Relaxed surfaces of Ta3GaN (Cmcm)

Miller indices refer to the conventional cell with roughly a = 3.3 Å, b = 10.7 Å, c = 8.4 Å. A slab's termination, or an adsorbate's site, needn't be the most stable one. Unless it was free, the lattice is the bulk crystal's, which may come from another functional.

A (130) slab (8 Ga, 8 N and 24 Ta atoms), relaxed in r2SCAN:
40
Lattice="7.2032 0 0 0 8.2671 0 0 0 23.1788" pbc="T T F"
Ga 2.022 6.2 7.288
N 4.986 0.033 7.905
Ga 0.812 2.067 7.929
N 4.986 4.1 7.905
Ta 7.069 4.604 7.922
Ta 4.65 6.2 7.931
Ta 7.069 7.797 7.922
Ta 2.918 0.444 8.307
Ta 2.918 3.689 8.307
Ta 5.389 2.067 8.395
Ga 6.92 6.2 9.911
Ta 2.345 6.2 10.041
Ta 4.854 4.545 10.232
Ta 4.854 7.856 10.232
N 2.716 4.135 10.433
N 2.716 8.266 10.433
Ta 0.595 0.437 10.531
Ta 0.595 3.696 10.531
Ta 3.131 2.067 10.716
Ga 5.768 2.067 10.928
Ga 4.696 6.2 12.25
Ta 0.129 6.2 12.462
Ta 2.665 4.571 12.648
Ta 2.665 7.83 12.648
N 0.544 0.001 12.746
N 0.544 4.132 12.746
Ta 5.609 0.411 12.946
Ta 5.609 3.722 12.946
Ta 0.916 2.067 13.138
Ga 3.544 2.067 13.268
Ta 5.074 6.2 14.784
Ta 0.342 4.578 14.872
Ta 0.342 7.823 14.872
Ta 5.814 2.067 15.248
Ga 2.448 6.2 15.25
Ta 3.395 0.47 15.257
Ta 3.395 3.663 15.257
N 5.477 4.167 15.274
N 5.477 8.234 15.274
Ga 1.238 2.067 15.89

A (130) slab with H added as an adsorbate (8 Ga, 1 H, 8 N and 24 Ta atoms), relaxed in r2SCAN with the first 21 atoms held:
41
Lattice="7.2032 0 0 0 8.2671 0 0 0 23.1788" pbc="T T F"
Ga 2.022 6.2 6.038
N 4.986 0.033 6.655
Ga 0.812 2.067 6.679
N 4.986 4.1 6.655
Ta 7.069 4.604 6.672
Ta 4.65 6.2 6.681
Ta 7.069 7.797 6.672
Ta 2.918 0.444 7.057
Ta 5.389 2.067 7.145
Ta 2.918 3.689 7.057
Ga 6.92 6.2 8.661
Ta 2.345 6.2 8.791
Ta 4.854 4.545 8.982
Ta 4.854 7.856 8.982
N 2.716 4.135 9.183
N 2.716 8.266 9.183
Ta 0.595 0.437 9.281
Ta 0.595 3.696 9.281
Ta 3.131 2.067 9.466
Ga 5.768 2.067 9.678
Ga 4.696 6.2 11
Ta 0.131 6.201 11.215
Ta 2.665 4.568 11.396
Ta 2.665 7.833 11.397
N 0.537 0.001 11.499
N 0.537 4.134 11.498
Ta 5.6 0.419 11.706
Ta 5.6 3.715 11.706
Ta 0.907 2.067 11.873
Ga 3.532 2.067 12.021
Ta 5.058 6.202 13.521
Ta 0.344 4.563 13.621
Ta 0.344 7.841 13.623
Ta 3.381 0.452 14.016
Ta 5.793 2.068 14.018
Ta 3.381 3.686 14.015
N 5.482 4.186 14.012
Ga 2.435 6.202 13.968
N 5.482 8.217 14.012
Ga 1.19 2.069 14.624
H 4.052 2.07 14.988

A (130) slab with H added as an adsorbate (8 Ga, 1 H, 8 N and 24 Ta atoms), relaxed in r2SCAN with the first 21 atoms held:
41
Lattice="7.2032 0 0 0 8.2671 0 0 0 23.1788" pbc="T T F"
Ga 2.022 6.2 6.038
N 4.986 0.033 6.655
Ga 0.812 2.067 6.679
N 4.986 4.1 6.655
Ta 7.069 4.604 6.672
Ta 4.65 6.2 6.681
Ta 7.069 7.797 6.672
Ta 2.918 0.444 7.057
Ta 5.389 2.067 7.145
Ta 2.918 3.689 7.057
Ga 6.92 6.2 8.661
Ta 2.345 6.2 8.791
Ta 4.854 4.545 8.982
Ta 4.854 7.856 8.982
N 2.716 4.135 9.183
N 2.716 8.266 9.183
Ta 0.595 0.437 9.281
Ta 0.595 3.696 9.281
Ta 3.131 2.067 9.466
Ga 5.768 2.067 9.678
Ga 4.696 6.2 11
Ta 0.116 6.2 11.211
Ta 2.652 4.573 11.395
Ta 2.652 7.828 11.395
N 0.534 4.141 11.511
N 0.534 8.26 11.511
Ta 5.602 0.419 11.698
Ta 5.602 3.715 11.698
Ta 0.895 2.067 11.878
Ga 3.522 2.067 12.005
Ta 0.339 4.584 13.636
Ta 5.084 6.2 13.553
Ta 0.339 7.816 13.636
N 5.428 0.014 13.984
Ta 3.362 0.468 13.987
Ta 5.829 2.067 14.033
Ta 3.362 3.665 13.987
N 5.428 4.12 13.984
Ga 2.464 6.2 13.977
H 6.841 6.2 14.575
Ga 1.215 2.067 14.659

A (130) slab with OH added as an adsorbate (8 Ga, 1 H, 8 N, 1 O and 24 Ta atoms), relaxed in r2SCAN with the first 21 atoms held:
42
Lattice="7.2032 0 0 0 8.2671 0 0 0 23.1788" pbc="T T F"
Ga 2.022 6.2 6.038
N 4.986 0.033 6.655
Ga 0.812 2.067 6.679
N 4.986 4.1 6.655
Ta 7.069 4.604 6.672
Ta 4.65 6.2 6.681
Ta 7.069 7.797 6.672
Ta 2.918 0.444 7.057
Ta 5.389 2.067 7.145
Ta 2.918 3.689 7.057
Ga 6.92 6.2 8.661
Ta 2.345 6.2 8.791
Ta 4.854 4.545 8.982
Ta 4.854 7.856 8.982
N 2.716 4.135 9.183
N 2.716 8.266 9.183
Ta 0.595 0.437 9.281
Ta 0.595 3.696 9.281
Ta 3.131 2.067 9.466
Ga 5.768 2.067 9.678
Ga 4.696 6.2 11
Ta 0.134 6.2 11.211
Ta 2.664 4.566 11.389
Ta 2.664 7.835 11.389
N 0.533 0.002 11.5
N 0.533 4.131 11.5
Ta 5.594 0.42 11.702
Ta 5.594 3.713 11.701
Ta 0.905 2.067 11.869
Ga 3.529 2.067 12.042
Ta 5.069 6.2 13.515
Ta 0.373 4.558 13.621
Ta 0.373 7.843 13.621
Ga 2.456 6.201 13.941
Ta 3.383 0.451 14.046
Ta 5.807 2.067 14.01
Ta 3.382 3.685 14.046
N 5.504 4.194 13.997
N 5.504 8.207 13.998
Ga 1.164 2.067 14.62
O 4.195 2.068 15.436
H 4.084 2.053 16.39

A (130) slab with OH added as an adsorbate (8 Ga, 1 H, 8 N, 1 O and 24 Ta atoms), relaxed in r2SCAN with the first 21 atoms held:
42
Lattice="7.2032 0 0 0 8.2671 0 0 0 23.1788" pbc="T T F"
Ga 2.022 6.2 6.038
N 4.986 0.033 6.655
Ga 0.812 2.067 6.679
N 4.986 4.1 6.655
Ta 7.069 4.604 6.672
Ta 4.65 6.2 6.681
Ta 7.069 7.797 6.672
Ta 2.918 0.444 7.057
Ta 5.389 2.067 7.145
Ta 2.918 3.689 7.057
Ga 6.92 6.2 8.661
Ta 2.345 6.2 8.791
Ta 4.854 4.545 8.982
Ta 4.854 7.856 8.982
N 2.716 4.135 9.183
N 2.716 8.266 9.183
Ta 0.595 0.437 9.281
Ta 0.595 3.696 9.281
Ta 3.131 2.067 9.466
Ga 5.768 2.067 9.678
Ga 4.696 6.2 11
Ta 0.133 6.221 11.214
Ta 2.661 7.82 11.344
Ta 2.668 4.57 11.405
N 0.538 0.025 11.49
N 0.526 4.151 11.503
Ta 5.581 0.407 11.682
Ta 5.58 3.714 11.675
Ta 0.905 2.083 11.874
Ga 3.523 2.006 12.092
Ta 5.087 6.233 13.512
Ta 0.354 4.601 13.611
Ta 0.354 7.888 13.613
Ga 2.453 6.23 13.908
Ta 5.832 2.106 13.972
Ta 3.389 3.721 13.981
N 5.482 4.205 13.995
N 5.518 8.259 13.986
Ta 3.424 0.491 14.348
Ga 1.212 2.153 14.628
O 3.544 0.243 16.233
H 2.898 0.349 16.931
